Relaxed surfaces of Cu3NiTe8 (P-3m1)

Miller indices refer to the conventional cell with roughly a = 3.9 Å, c = 20.6 Å. A slab's termination, or an adsorbate's site, needn't be the most stable one. Unless it was free, the lattice is the bulk crystal's, which may come from another functional.

A (01-18) slab (18 Cu, 6 Ni and 48 Te atoms), relaxed in r2SCAN+rVV10 with the first 24 atoms held:
72
Lattice="3.9398 0 0 0 34.1539 0 0 0 25.4267" pbc="T T F"
Te 1.97 16.475 11.232
Te 1.97 25.01 11.236
Te 1.97 33.522 11.271
Te 1.97 7.845 11.353
Ni 0 6.17 11.688
Cu 0 14.697 11.704
Cu 0 23.247 11.688
Cu 0 31.797 11.672
Te 1.97 4.495 12.023
Te 1.97 12.972 12.105
Te 1.97 21.483 12.14
Te 1.97 30.019 12.144
Te 0 2.095 13.322
Te 0 19.201 13.283
Te 0 27.737 13.286
Te 0 10.572 13.404
Cu 1.97 0.37 13.723
Ni 1.97 8.897 13.739
Cu 1.97 25.974 13.739
Cu 1.97 17.423 13.754
Te 0 7.221 14.074
Te 0 15.699 14.155
Te 0 24.21 14.191
Te 0 32.746 14.195
Te 1.97 10.696 7.081
Te 1.97 19.222 7.137
Te 1.97 27.797 7.095
Te 1.97 2.379 7.285
Te 1.97 7.639 7.533
Cu 0 9.211 7.727
Cu 0 17.694 7.718
Cu 0 26.285 7.688
Te 1.97 24.682 7.85
Ni 0 0.891 7.893
Te 1.97 16.071 7.885
Te 1.97 33.487 8.025
Te 0 13.621 9.18
Te 0 22.191 9.231
Te 0 30.702 9.237
Te 0 5.15 9.285
Cu 1.97 20.445 9.501
Cu 1.97 28.978 9.499
Cu 1.97 11.856 9.557
Ni 1.97 3.482 9.653
Te 0 1.923 10.211
Te 0 10.189 10.247
Te 0 18.792 10.33
Te 0 27.35 10.312
Te 1.97 21.87 15.115
Te 1.97 30.428 15.096
Te 1.97 4.878 15.18
Te 1.97 13.144 15.215
Ni 0 11.584 15.774
Cu 0 3.211 15.87
Cu 0 20.242 15.927
Cu 0 28.775 15.925
Te 1.97 9.917 16.141
Te 1.97 1.445 16.247
Te 1.97 18.518 16.19
Te 1.97 27.029 16.196
Te 0 15.733 17.402
Ni 1.97 14.175 17.534
Te 0 33.149 17.542
Te 0 24.538 17.577
Cu 1.97 5.855 17.7
Cu 1.97 22.935 17.738
Cu 1.97 31.526 17.708
Te 0 7.427 17.893
Te 0 12.688 18.142
Te 0 4.371 18.346
Te 0 21.423 18.332
Te 0 29.998 18.29

A (10-12) slab (24 Cu, 8 Ni and 64 Te atoms), relaxed in r2SCAN+rVV10 with the first 36 atoms held:
96
Lattice="7.8795 0 0 0 21.6336 0 0 0 27.211" pbc="T T F"
Te 1.97 10.591 11.849
Te 5.91 10.591 11.849
Te 0 21.547 11.895
Te 3.94 21.547 11.895
Cu 1.97 3.813 11.993
Cu 5.91 3.813 11.993
Cu 0 14.592 11.98
Cu 3.94 14.592 11.98
Te 0 7.813 12.124
Te 3.94 7.813 12.124
Te 1.97 18.491 12.078
Te 5.91 18.491 12.078
Te 0 4.742 13.5
Te 3.94 4.742 13.5
Te 1.97 15.606 13.516
Te 5.91 15.606 13.516
Ni 1.97 8.664 13.605
Ni 5.91 8.664 13.605
Cu 0 19.481 13.605
Cu 3.94 19.481 13.605
Te 1.97 1.723 13.695
Te 5.91 1.723 13.695
Te 0 12.587 13.711
Te 3.94 12.587 13.711
Te 0 9.515 15.087
Te 3.94 9.515 15.087
Te 1.97 20.471 15.133
Te 5.91 20.471 15.133
Cu 0 2.736 15.231
Cu 3.94 2.736 15.231
Cu 1.97 13.516 15.218
Cu 5.91 13.516 15.218
Te 0 17.415 15.316
Te 3.94 17.415 15.316
Te 1.97 6.737 15.362
Te 5.91 6.737 15.362
Te 1.929 3.869 7.149
Te 0.033 14.745 7.189
Te 3.938 14.701 7.231
Te 5.874 3.819 7.308
Te 1.912 1.175 7.752
Te 5.611 1.196 8.235
Te 7.842 12.063 8.151
Te 4.079 12.034 8.293
Cu 0.007 4.81 8.645
Cu 1.982 15.667 8.635
Cu 5.922 15.652 8.641
Cu 3.887 4.8 8.67
Te 0.002 19.66 8.711
Te 3.931 19.786 8.729
Te 1.968 9.035 8.891
Te 5.912 9.147 8.896
Cu 7.879 0.69 9.379
Te 5.895 6.303 9.459
Ni 1.976 11.566 9.493
Te 3.961 17.097 9.643
Te 1.967 5.976 9.945
Te 7.872 16.924 9.85
Cu 1.948 20.563 10.295
Cu 5.924 20.57 10.29
Ni 0.035 9.773 10.415
Ni 3.908 9.781 10.412
Te 5.887 13.797 10.535
Te 1.977 13.879 10.54
Te 3.989 2.903 10.563
Te 0.001 3.032 10.569
Te 3.94 14.297 16.642
Te 0.049 14.426 16.648
Te 5.917 3.45 16.671
Te 1.947 3.531 16.676
Ni 7.848 7.548 16.799
Ni 3.975 7.555 16.796
Cu 1.984 18.392 16.921
Cu 5.888 18.399 16.916
Te 5.907 11.352 17.266
Te 3.933 0.405 17.361
Te 0.021 0.232 17.568
Ni 5.916 5.762 17.718
Te 1.955 11.026 17.752
Cu 3.939 16.639 17.832
Te 1.972 8.181 18.315
Te 5.907 8.294 18.32
Cu 7.827 12.529 18.541
Te 7.871 19.177 18.482
Te 3.941 19.302 18.5
Cu 1.982 1.676 18.57
Cu 5.922 1.661 18.575
Cu 3.947 12.519 18.566
Te 0.139 5.295 18.918
Te 1.671 16.133 18.976
Te 3.902 5.266 19.06
Te 5.851 16.154 19.459
Te 1.934 13.509 19.903
Te 3.973 2.584 20.022
Te 7.877 2.627 19.98
Te 5.869 13.46 20.062

A (01-13) slab (12 Cu, 4 Ni and 32 Te atoms), relaxed in r2SCAN+rVV10 with the first 16 atoms held:
48
Lattice="3.9398 0 0 -1.9699 22.9394 0 0 0 26.4753" pbc="T T F"
Ni 1.97 13.753 11.328
Te 1.97 18.129 11.688
Te 0 15.402 11.777
Cu 0 19.851 12.1
Te 1.97 1.265 12.471
Te 1.97 21.653 12.473
Cu 0 3.045 12.855
Te 1.97 4.824 13.238
Te 0 7.376 13.237
Cu 1.97 9.178 13.61
Te 1.97 13.628 13.933
Te 0 10.9 14.022
Ni 0 15.276 14.382
Te 0 19.652 14.741
Te 1.97 16.924 14.831
Cu 1.97 21.374 15.154
Te -0.001 4.309 7.06
Te -0.002 7.439 7.378
Cu 1.968 5.832 7.515
Te 1.97 10.795 8.108
Te 0 16.981 8.289
Ni 0 12.328 8.592
Te 1.97 13.946 8.748
Cu 1.97 18.406 9.036
Te 1.967 22.861 9.134
Te 0 20.054 9.339
Cu 1.968 1.443 9.722
Cu -0.003 7.542 10.045
Te -0.001 3.125 10.104
Te 1.966 5.773 10.356
Te 1.967 9.197 10.526
Te 0 12.114 11.136
Te 1.968 0.367 15.274
Te 0.003 2.896 15.517
Cu 1.972 4.664 16.036
Te 0.001 6.419 15.997
Te 1.971 9.228 16.788
Cu 0.003 10.913 16.793
Te -0.001 15.151 17
Ni 1.97 16.787 17.294
Te 1.974 12.449 17.374
Te 0.001 18.296 17.756
Te 1.968 21.394 17.784
Cu 1.968 0.09 18.069
Te -0.001 1.558 18.746
Te 1.967 4.488 18.699
Cu -0.002 6.182 18.799
Te 1.968 7.817 19.247

A (01-13) slab (18 Cu, 6 Ni and 48 Te atoms), relaxed in r2SCAN+rVV10 with the first 16 atoms held:
72
Lattice="3.9398 0 0 -1.9699 22.9394 0 0 0 32.5822" pbc="T T F"
Ni 0 15.276 14.382
Te 0 19.652 14.741
Te 1.97 16.924 14.831
Cu 1.97 21.374 15.154
Te 1.97 0.236 15.526
Te 0 2.788 15.525
Cu 1.97 4.567 15.908
Te 0 6.347 16.292
Te 1.97 8.899 16.29
Cu 0 10.7 16.663
Te 0 15.15 16.986
Te 1.97 12.422 17.075
Ni 1.97 16.798 17.435
Te 1.97 21.174 17.795
Te 0 18.446 17.884
Cu 0 22.896 18.207
Te 0.006 4.342 6.776
Cu 1.975 5.932 7.299
Te 0.005 7.573 7.405
Te 1.977 10.707 8.033
Te -0.02 16.757 7.966
Te -0.021 19.597 8.018
Ni 0.006 12.217 8.573
Te 1.977 13.821 8.789
Cu 1.949 18.159 8.864
Te -0.006 2.842 9.128
Te 1.968 22.399 9.31
Cu 1.965 1.165 9.592
Te 1.966 5.769 10.157
Cu -0.007 7.542 10.162
Te 1.961 9.267 10.537
Te 0.001 12.111 11.143
Ni 1.971 13.756 11.413
Te 1.955 18.136 11.448
Te 0.004 15.412 11.803
Te 1.952 21.373 11.943
Cu -0.015 19.691 12.058
Te 1.98 1.435 12.208
Cu 0.001 2.967 12.838
Te 1.961 4.67 12.8
Te 0.038 7.473 13.154
Cu 1.994 9.128 13.525
Te 0.015 10.82 13.878
Te 1.972 13.655 13.997
Te 2.2 4.329 18.717
Te -0.131 1.642 18.762
Cu 0.045 6.192 18.983
Te 1.92 7.942 19.196
Te 0.101 10.666 19.668
Cu 2.039 12.376 19.757
Te 1.999 16.656 20.015
Te 0.047 13.912 20.41
Ni 0.014 18.3 20.429
Te 1.969 19.945 20.651
Te 0.1 22.751 21.122
Cu 0.03 1.569 21.434
Te 1.79 3.514 21.494
Te 0.185 6.058 21.658
Cu 2.018 7.776 22.217
Te -0.03 9.489 22.292
Te 0 18.197 23.043
Cu 0.125 13.983 23.074
Ni 1.977 19.819 23.196
Te 2.107 12.324 23.26
Te 0.01 21.328 23.712
Te 2.092 15.443 23.819
Te -0.003 1.688 24.064
Cu 1.923 3.335 24.275
Te -0.114 4.853 24.91
Te 2.281 7.617 24.928
Cu 0.228 9.34 25.102
Te 2.136 10.95 25.687

A (0001) slab (3 Cu, 1 Ni and 8 Te atoms), relaxed in r2SCAN+rVV10 with the first 6 atoms held:
12
Lattice="3.9398 0 0 -1.9699 3.4119 0 0 0 32.3082" pbc="T T F"
Te 1.97 1.137 12.16
Cu 0 0 13.517
Te 0 2.275 14.963
Te 1.97 1.137 17.248
Cu 0 0 18.669
Te 0 2.275 20.091
Te 1.97 1.137 7.15
Ni 0 0 8.406
Te 0 2.275 9.682
Te 1.97 1.137 22.359
Cu 0 0 23.813
Te 0 2.275 25.146

A (10-10) slab (9 Cu, 3 Ni and 24 Te atoms), relaxed in r2SCAN+rVV10 with the first 12 atoms held:
36
Lattice="3.9398 0 0 0 20.5292 0 0 0 23.3585" pbc="T T F"
Te 1.97 3.706 10.542
Te 1.97 8.99 10.542
Te 1.97 14.02 10.542
Te 1.97 19.108 10.542
Cu 0 0 11.679
Cu 0 5.152 11.679
Ni 0 10.265 11.679
Cu 0 15.377 11.679
Te 1.97 1.421 12.817
Te 1.97 6.509 12.817
Te 1.97 11.539 12.817
Te 1.97 16.823 12.817
Te 0 13.756 7.034
Te 0 18.941 6.966
Te 0 3.561 7.074
Te 0 9.1 7.159
Cu 1.97 4.92 8.127
Cu 1.97 15.087 8.062
Cu 1.97 20.234 8.113
Ni 1.97 10.22 8.327
Te 0 6.557 8.583
Te 0 16.71 8.656
Te 0 1.33 8.785
Te 0 11.594 9.16
Te 0 8.935 14.198
Te 0 19.2 14.574
Te 0 3.819 14.702
Te 0 13.972 14.775
Ni 1.97 10.309 15.032
Cu 1.97 0.295 15.245
Cu 1.97 15.609 15.232
Cu 1.97 5.442 15.297
Te 0 11.429 16.2
Te 0 6.773 16.324
Te 0 16.968 16.285
Te 0 1.589 16.393

A (01-16) slab (15 Cu, 5 Ni and 40 Te atoms), relaxed in r2SCAN+rVV10 with the first 20 atoms held:
60
Lattice="3.9398 0 0 0 28.9919 0 0 0 26.6734" pbc="T T F"
Te 1.97 27.182 11.119
Te 0 24.762 11.927
Te 1.97 10.23 11.962
Cu 0 8.466 12.115
Cu 1.97 22.935 12.143
Te 1.97 6.64 12.33
Te 0 21.171 12.295
Te 0 4.219 13.138
Te 1.97 18.611 13.242
Cu 1.97 2.409 13.337
Ni 0 16.905 13.337
Te 1.97 15.199 13.431
Te 0 0.6 13.535
Te 1.97 27.171 14.343
Te 0 12.64 14.378
Cu 1.97 10.876 14.531
Cu 0 25.344 14.559
Te 0 9.049 14.746
Te 1.97 23.58 14.711
Te 1.97 6.628 15.554
Te 1.97 2.141 7.003
Te 1.97 5.27 7.098
Cu 0 3.675 7.36
Te 0 28.295 8.096
Te 0 25.075 8.18
Cu 1.97 26.668 8.392
Te 1.97 13.781 8.542
Te 1.97 10.624 8.87
Ni 0 12.2 8.879
Te 1.97 19.06 9.412
Te 1.97 22.304 9.404
Te 0 7.689 9.568
Cu 0 20.657 9.596
Cu 1.97 5.941 9.68
Te 0 4.18 10.143
Cu 0 28.92 10.707
Te 1.97 1.709 10.78
Te 0 16.274 10.846
Ni 1.97 14.558 11.021
Te 0 12.9 11.351
Te 0 20.911 15.323
Ni 1.97 19.252 15.652
Te 0 17.537 15.827
Te 1.97 3.11 15.893
Cu 0 4.89 15.966
Te 0 0.638 16.53
Cu 1.97 27.869 16.993
Cu 0 13.154 17.077
Te 0 26.121 17.105
Te 1.97 11.507 17.269
Te 1.97 14.75 17.261
Ni 0 21.61 17.794
Te 1.97 23.186 17.803
Te 1.97 20.03 18.131
Cu 1.97 7.142 18.281
Te 0 8.735 18.493
Te 0 5.515 18.577
Cu 0 1.143 19.314
Te 1.97 28.541 19.576
Te 1.97 2.677 19.671

A (01-13) slab (24 Cu, 8 Ni and 64 Te atoms), relaxed in r2SCAN+rVV10 with the first 34 atoms held:
96
Lattice="7.8795 0 0 -1.9699 22.9394 0 0 0 26.4737" pbc="T T F"
Te 1.97 18.608 11.328
Te 5.91 18.608 11.328
Te 0 21.16 11.327
Te 3.94 21.16 11.327
Cu 0 0 11.71
Cu 3.94 0 11.71
Te 1.97 1.779 12.094
Te 5.91 1.779 12.094
Te 0 4.332 12.092
Te 3.94 4.332 12.092
Cu 1.97 6.133 12.465
Cu 5.91 6.133 12.465
Te 1.97 10.583 12.788
Te 5.91 10.583 12.788
Te 0 7.855 12.877
Te 3.94 7.855 12.877
Ni 0 12.231 13.237
Ni 3.94 12.231 13.237
Te 0 16.607 13.597
Te 3.94 16.607 13.597
Te 1.97 13.879 13.686
Te 5.91 13.879 13.686
Cu 1.97 18.329 14.009
Cu 5.91 18.329 14.009
Te 0 20.13 14.382
Te 3.94 20.13 14.382
Te 1.97 22.682 14.38
Te 5.91 22.682 14.38
Cu 1.97 1.522 14.764
Cu 5.91 1.522 14.764
Te 0 3.302 15.147
Te 3.94 3.302 15.147
Te 1.97 5.854 15.146
Te 5.91 5.854 15.146
Te 0.001 13.799 7.205
Te 3.946 13.32 7.379
Te 2.197 10.963 7.658
Te 5.684 10.972 7.656
Cu 1.909 15.269 8.027
Cu 5.96 15.263 8.018
Te -0.008 17.181 7.991
Te 1.926 19.847 8.066
Te 5.957 19.836 8.079
Te 3.935 16.844 8.243
Ni 0.002 11.628 8.577
Cu -0.001 21.412 8.648
Cu 3.94 21.362 8.684
Te 1.976 3.019 8.752
Te 5.915 3.005 8.777
Te -0.006 0.119 8.98
Te 3.943 0.119 8.978
Cu 0.003 4.511 9.407
Cu 3.945 4.512 9.4
Te 1.981 6.146 9.694
Te 5.903 6.153 9.697
Te 0.004 9.265 9.727
Te 3.946 9.055 10.064
Ni 2.044 10.764 10.199
Ni 5.843 10.773 10.201
Te 1.94 15.063 10.601
Te 5.943 15.057 10.593
Cu 0 16.889 10.646
Te 3.936 12.437 10.71
Te -0.01 12.695 10.789
Cu 3.94 16.843 10.919
Cu 0 7.619 15.555
Te 3.95 11.767 15.685
Cu 3.94 7.573 15.828
Te 0.004 12.025 15.764
Te 2 9.399 15.873
Te 5.876 9.405 15.88
Ni 1.896 13.698 16.275
Ni 5.977 13.689 16.273
Te -0.006 15.406 16.41
Te 3.936 15.197 16.747
Te 1.959 18.316 16.78
Te 5.916 18.309 16.777
Cu -0.005 19.95 17.073
Cu 3.937 19.951 17.067
Te 1.967 1.403 17.495
Te 5.916 1.404 17.493
Te 1.964 21.443 17.721
Te 5.905 21.457 17.696
Cu 3.94 3.05 17.826
Cu 0 3.1 17.789
Ni 3.938 12.834 17.897
Te 0.004 7.618 18.231
Te 2.014 4.615 18.408
Te 5.862 4.626 18.395
Cu 2.031 9.193 18.447
Te 3.948 7.281 18.482
Cu 5.86 9.198 18.456
Te 1.743 13.499 18.815
Te 6.135 13.49 18.818
Te -0.006 11.142 19.094
Te 3.939 10.663 19.269

A (01-13) slab (12 Cu, 4 Ni and 32 Te atoms), relaxed in r2SCAN+rVV10 with the first 17 atoms held:
48
Lattice="3.9398 0 0 -1.9699 22.9394 0 0 0 26.5629" pbc="T T F"
Cu 0 0 11.35
Te 1.97 1.779 11.734
Te 0 4.332 11.732
Cu 1.97 6.133 12.105
Te 1.97 10.583 12.428
Te 0 7.855 12.517
Ni 0 12.231 12.877
Te 0 16.607 13.237
Te 1.97 13.879 13.326
Cu 1.97 18.329 13.649
Te 0 20.13 14.022
Te 1.97 22.682 14.02
Cu 1.97 1.522 14.404
Te 0 3.302 14.787
Te 1.97 5.854 14.786
Cu 0 7.655 15.158
Te 0 12.105 15.481
Te -0.001 13.826 6.434
Te -0.001 16.639 6.772
Cu 1.969 15.09 7.44
Te 1.971 19.939 7.891
Te 1.97 3.151 8.391
Cu 0.001 21.532 8.452
Te 0.002 0.276 8.667
Cu 0.001 4.642 9.057
Te 1.972 6.286 9.388
Te -0.002 9.305 9.373
Cu -0.003 16.721 9.483
Ni 1.968 10.773 9.918
Te 1.966 15.104 10.068
Te -0.001 12.375 10.24
Te 1.967 18.291 10.162
Te -0.001 21.148 11.234
Te 1.97 9.494 15.316
Ni 1.97 13.795 15.863
Te 0.001 15.449 16.039
Te 1.97 18.368 16.793
Cu 0.001 20.054 16.815
Te 1.97 1.475 17.148
Te 1.972 21.723 17.077
Cu 0.002 3.165 17.436
Te 0 7.547 17.823
Te 1.972 4.708 17.979
Cu 1.97 9.182 18.065
Te 1.969 13.583 18.457
Ni -0.001 15.178 18.621
Te 0 10.596 18.804
Te 1.968 16.667 19.166

A (01-13) slab (18 Cu, 6 Ni and 48 Te atoms), relaxed in r2SCAN+rVV10 with the first 17 atoms held:
72
Lattice="3.9398 0 0 -1.9699 22.9394 0 0 0 32.6698" pbc="T T F"
Cu 1.97 1.522 14.404
Te 0 3.302 14.787
Te 1.97 5.854 14.786
Cu 0 7.655 15.158
Te 0 12.105 15.481
Te 1.97 9.377 15.571
Ni 1.97 13.753 15.93
Te 1.97 18.129 16.29
Te 0 15.402 16.38
Cu 0 19.851 16.703
Te 1.97 1.265 17.074
Te 1.97 21.653 17.075
Cu 0 3.045 17.457
Te 1.97 4.824 17.841
Te 0 7.376 17.839
Cu 1.97 9.178 18.212
Te 1.97 13.628 18.535
Te 0.053 13.832 6.181
Te 0.054 16.588 6.328
Cu 2.023 15.143 7.21
Te 2.096 19.712 7.729
Te 1.692 2.943 8.226
Cu 0.187 21.338 8.293
Te 0.268 0.112 8.502
Cu -0.23 4.341 9.042
Te 1.773 5.978 9.125
Te -0.004 9.195 9.718
Te 2.006 15.098 9.784
Ni 1.967 10.717 10.173
Te 2.035 18.359 10.173
Te 0 12.34 10.306
Cu 0.047 16.683 10.309
Te -0.024 21.171 11.123
Cu -1.951 22.88 11.209
Te 2.064 1.631 11.79
Te -0.141 4.156 11.799
Cu 1.906 5.987 11.832
Te -0.035 7.68 12.264
Te 1.976 10.631 12.699
Ni 0.003 12.261 12.941
Te 0.035 16.699 12.963
Te 1.97 13.917 13.346
Cu 2.015 18.238 13.616
Te 0.062 19.96 13.737
Te 1.964 22.639 14.25
Te -0.006 10.71 18.877
Ni 0.013 15.266 18.949
Te 1.995 16.883 19.359
Te 0.036 19.798 19.534
Cu 2.047 21.449 19.903
Te -0.129 2.816 20.107
Te 2.113 0.177 20.329
Cu 1.904 4.53 20.598
Te -0.02 6.294 20.722
Te 1.866 8.914 21.378
Te 0.038 15.103 21.523
Cu -0.053 10.749 21.574
Te 1.942 12.564 21.618
Ni 2.017 16.775 21.948
Te 0.057 18.393 22.221
Cu 2.202 0.125 23.034
Te -1.793 21.382 23.065
Te 1.725 4.326 23.306
Cu -0.137 6.06 23.43
Te 0.319 1.659 23.739
Te 1.907 7.701 23.93
Te -0.127 10.773 24.284
Cu 1.84 12.411 24.292
Te 2.08 16.643 24.571
Ni 0.096 18.251 24.781
Te -0.137 13.727 25.177
Te 2.066 19.737 25.418

A (01-12) slab (12 Cu, 4 Ni and 32 Te atoms), relaxed in r2SCAN+rVV10 with the first 16 atoms held:
48
Lattice="3.9398 0 0 0 21.6336 0 0 0 26.9143" pbc="T T F"
Te 1.97 18.476 11.642
Te 0 7.612 11.658
Te 1.97 10.325 11.954
Te 0 21.002 12.001
Cu 1.97 1.076 12.632
Ni 0 11.893 12.632
Te 0 2.784 13.263
Te 1.97 13.461 13.309
Te 1.97 5.311 13.621
Te 0 16.174 13.605
Cu 0 7.041 14.244
Cu 1.97 17.821 14.257
Te 1.97 8.688 14.896
Te 0 19.552 14.88
Te 1.97 0.445 15.238
Te 0 11.401 15.192
Te 0 14.84 6.459
Te 0 17.555 7.044
Te 1.97 3.396 7.264
Cu 1.97 15.987 7.677
Cu 0 4.887 7.92
Te 1.97 6.508 8.225
Te 0 9.667 8.725
Te 1.97 20.126 8.67
Cu 0 21.584 9.4
Ni 1.97 10.985 9.554
Te 1.97 1.641 9.805
Te 0 12.519 10.092
Te 1.97 15.467 10.193
Te 0 4.204 10.644
Cu 1.97 6.017 10.864
Cu 0 16.89 11.004
Ni 1.97 12.993 15.801
Cu 0 2.069 16.048
Te 1.97 3.809 16.241
Te 0 14.595 16.237
Te 1.97 17.44 17.185
Te 0 6.569 17.306
Cu 1.97 8.245 17.581
Cu 0 19.095 17.581
Te 0 9.636 18.441
Te 1.97 12.512 18.369
Te 1.97 20.504 18.474
Te 0 1.618 18.717
Ni 0 14.1 18.74
Cu 1.97 3.318 18.953
Te 1.97 15.534 19.453
Te 0 4.861 19.622

A (10-13) slab (24 Cu, 8 Ni and 64 Te atoms), relaxed in r2SCAN+rVV10 with the first 34 atoms held:
96
Lattice="7.8795 0 0 1.9699 22.9394 0 0 0 26.5935" pbc="T T F"
Te 1.97 2.273 11.112
Te 5.91 2.273 11.112
Te 3.94 16.085 11.645
Te 7.88 16.085 11.645
Ni 3.94 6.141 11.77
Ni 7.88 6.141 11.77
Te 1.97 19.137 11.895
Te 5.91 19.137 11.895
Te 1.97 10.01 12.428
Te 5.91 10.01 12.428
Cu 1.97 0.043 12.542
Cu 5.91 0.043 12.542
Te 3.94 13.026 12.661
Te 7.88 13.026 12.661
Te 3.94 3.986 13.237
Te 7.88 3.986 13.237
Cu 1.97 16.85 13.297
Cu 5.91 16.85 13.297
Te 1.97 6.774 13.357
Te 5.91 6.774 13.357
Te 3.94 20.674 13.933
Te 7.88 20.674 13.933
Cu 3.94 10.717 14.051
Cu 7.88 10.717 14.051
Te 3.94 0.75 14.165
Te 7.88 0.75 14.165
Te 1.97 14.563 14.698
Te 5.91 14.563 14.698
Ni 1.97 4.619 14.823
Ni 5.91 4.619 14.823
Te 3.94 17.614 14.949
Te 7.88 17.614 14.949
Te 3.94 8.487 15.481
Te 7.88 8.487 15.481
Te 3.95 6.752 7.398
Te 7.883 6.761 7.396
Te 7.871 3.967 7.739
Te 3.94 3.94 7.756
Te 1.989 0.846 7.88
Te 5.907 0.867 7.877
Te 3.858 21.02 8.26
Te 5.913 17.614 8.458
Te 8.095 21.06 8.476
Te 1.98 14.933 8.553
Te 1.976 17.725 8.572
Te 5.923 14.765 8.656
Ni 1.98 7.381 8.893
Ni 5.916 7.389 8.903
Te 3.934 11.653 9.258
Te 7.875 11.662 9.252
Cu 3.944 1.569 9.481
Cu 7.884 1.577 9.492
Cu 5.919 20.195 9.508
Cu 3.892 14.06 10.099
Cu 7.95 14.063 10.107
Cu 3.982 18.299 10.168
Cu 7.847 18.303 10.169
Te 3.94 8.247 10.261
Te 7.899 8.248 10.252
Te 1.966 5.29 10.351
Te 5.913 5.29 10.353
Cu 1.967 12.195 10.923
Cu 5.907 12.19 10.925
Te 1.939 22.118 10.974
Te 5.898 22.305 11.043
Te 1.982 11.394 15.551
Te 5.941 11.582 15.62
Cu 1.972 21.51 15.668
Cu 5.912 21.504 15.671
Te 3.943 5.47 16.243
Te 7.876 5.47 16.24
Te 1.97 2.513 16.333
Te 5.89 2.512 16.342
Cu 3.898 15.401 16.425
Cu 7.912 15.397 16.424
Cu 3.988 19.639 16.495
Cu 7.809 19.637 16.486
Cu 1.966 9.191 17.112
Cu 5.905 9.183 17.102
Cu 1.96 13.504 17.086
Te 3.945 22.047 17.336
Te 7.884 22.037 17.341
Ni 3.929 3.379 17.7
Ni 7.873 3.371 17.69
Te 1.957 18.934 17.938
Te 5.904 15.974 18.022
Te 5.9 18.767 18.041
Te 7.664 12.64 18.117
Te 1.967 16.085 18.136
Te 4.021 12.679 18.333
Te 3.921 9.914 18.714
Te 7.882 9.893 18.717
Te 1.969 6.82 18.837
Te 5.919 6.793 18.854
Te 1.96 4.008 19.196
Te 5.906 3.999 19.198

A (01-15) slab (12 Cu, 4 Ni and 32 Te atoms), relaxed in r2SCAN+rVV10 with the first 18 atoms held:
48
Lattice="3.9398 0 0 -1.9699 26.6923 0 0 0 24.173" pbc="T T F"
Te 0 4.304 10.507
Cu 1.97 6.143 10.458
Te 0 7.914 10.465
Cu 0 0 11.126
Te 1.97 1.82 11.093
Te 0 24.872 11.16
Te 1.97 22.388 11.745
Te 1.97 18.779 11.787
Cu 0 20.549 11.795
Te 0 12.729 12.378
Ni 1.97 14.436 12.438
Te 0 16.144 12.498
Te 1.97 6.485 13.131
Cu 0 8.324 13.082
Te 1.97 10.094 13.089
Te 0 4.001 13.717
Te 0 0.361 13.784
Cu 1.97 2.181 13.75
Te -0.001 8.589 7.409
Te -0.001 11.771 7.399
Ni 1.969 10.157 7.556
Te 1.966 2.235 7.671
Te 1.968 5.544 7.786
Cu -0.002 3.868 7.873
Te 1.972 26.116 8.407
Te 1.967 22.72 8.484
Cu -0.001 24.402 8.501
Te 0 16.58 9.015
Te 0.006 19.947 9.108
Cu 1.973 18.23 9.218
Ni 0.001 12.254 9.933
Te 1.973 13.969 9.926
Te 1.97 10.574 10.109
Te 0 24.616 14.071
Te -0.004 21.032 14.422
Cu 1.968 22.782 14.367
Ni 0 16.503 14.921
Te 1.971 18.115 14.92
Te 1.97 14.851 15.047
Te 0.001 8.627 15.863
Cu 1.971 10.264 15.867
Te 0.002 11.81 16.222
Te 1.971 2.55 16.438
Cu 0.002 4.213 16.44
Te 1.972 5.763 16.865
Te 1.971 23.228 16.955
Cu 0.001 24.851 16.957
Te 1.971 26.392 17.345

A (11-22) slab (18 Cu, 6 Ni and 48 Te atoms), relaxed in r2SCAN+rVV10 with the first 26 atoms held:
72
Lattice="6.8239 0 0 0 20.9038 0 0 0 25.8748" pbc="T T F"
Cu 3.412 3.946 11.007
Cu 0 14.359 10.999
Te 5.687 5.278 11.262
Te 2.275 15.779 11.272
Te 1.137 7.715 11.73
Te 4.549 18.023 11.702
Ni 3.412 8.967 11.97
Cu 0 19.419 11.97
Te 5.687 10.219 12.21
Te 2.275 20.815 12.238
Te 4.549 2.155 12.669
Te 1.137 12.655 12.678
Cu 0 3.574 12.941
Cu 3.412 13.988 12.934
Te 2.275 4.907 13.197
Te 5.687 15.408 13.206
Te 1.137 17.652 13.637
Te 4.549 7.344 13.664
Ni 0 8.596 13.905
Cu 3.412 19.047 13.905
Te 2.275 9.847 14.145
Te 5.687 20.443 14.173
Te 1.137 1.783 14.603
Te 4.549 12.284 14.613
Cu 3.412 3.203 14.876
Cu 0 13.617 14.868
Te 2.308 15.742 6.793
Te 5.681 5.231 6.985
Te 4.719 18.903 7.79
Te 1.446 13.339 7.941
Te 1.304 8.437 8.017
Te 2.034 0.714 8.358
Cu 6.8 20.157 8.393
Te 4.618 3.261 8.535
Ni 3.397 9.642 8.562
Te 5.488 10.957 8.558
Cu 3.436 14.716 8.843
Te 2.14 5.881 8.91
Cu 0.98 15.744 9.003
Te 5.36 16.377 8.981
Cu 0.057 4.457 9.059
Te 1.262 18.412 9.811
Te 4.644 7.962 9.909
Cu 3.419 19.865 9.964
Ni 6.816 9.331 10.105
Te 5.539 0.364 10.428
Te 1.294 2.606 10.355
Te 2.15 10.636 10.445
Te 4.694 13.12 10.37
Te 1.262 6.926 15.43
Te 4.696 17.198 15.446
Te 5.542 4.443 15.504
Te 2.118 14.957 15.52
Ni 3.42 8.232 15.77
Cu 6.817 18.601 15.911
Te 5.592 9.601 15.965
Te 2.15 20.054 16.064
Cu 3.355 13.105 16.815
Te 4.876 1.186 16.894
Cu 2.432 1.818 16.872
Cu 6.8 2.847 17.032
Te 1.271 11.681 16.965
Te 4.748 6.606 17.316
Ni 0.015 7.92 17.313
Te 5.618 14.301 17.34
Te 1.378 16.848 17.517
Cu 3.436 18.309 17.482
Te 1.966 4.223 17.934
Te 2.108 9.125 17.858
Te 5.517 19.564 18.085
Te 4.555 12.331 18.89
Te 1.104 1.821 19.082
